Relaxed point defects in BiTi5 (P21/m)

Each is one defect in a periodic cell, named by the atoms that it adds and removes. Nearby atoms may have rearranged, and its site needn't be the most stable one. Unless it was free, the lattice is the bulk crystal's, which may come from another functional.

One interstitial H atom (Bi6HTi30, net moment 4.3 μB), relaxed in r2SCAN+rVV10 with the lattice free:
37
Lattice="-6.4006 4.7794 -0.0148 4.8346 0.0051 7.2205 0.0005 14.3412 0.0097" pbc="T T T"
H -3.806 14.372 0.005
Ti -4.713 8.374 1.09
Ti -4.763 13.139 1.112
Ti -4.712 17.926 1.09
Ti -1.671 3.596 1.173
Ti -1.682 8.371 1.168
Ti -1.646 13.144 1.185
Ti -3.19 5.982 1.341
Ti -3.189 10.782 1.323
Ti -3.17 15.562 1.342
Bi 0.007 1.203 1.451
Bi -0.001 5.976 1.458
Bi -0.007 10.762 1.467
Ti -3.278 8.369 3.418
Ti -3.284 13.144 3.416
Ti -3.282 17.931 3.422
Ti 0.078 3.585 3.455
Ti 0.064 8.372 3.462
Ti 0.082 13.152 3.46
Ti 1.643 1.202 3.836
Ti -1.661 5.983 3.817
Ti 1.645 5.983 3.833
Ti -1.673 10.761 3.817
Ti 1.654 10.762 3.836
Ti -1.674 15.539 3.803
Bi -1.581 8.378 5.802
Bi -1.591 13.142 5.788
Bi -1.582 17.939 5.801
Ti 1.634 3.576 5.93
Ti 1.633 8.374 5.926
Ti 1.65 13.123 5.934
Ti 3.159 1.212 6.149
Ti 0.101 5.983 6.116
Ti 0.102 10.763 6.119
Ti 0.064 15.553 6.097
Ti 3.124 5.982 6.157
Ti 3.148 10.759 6.154
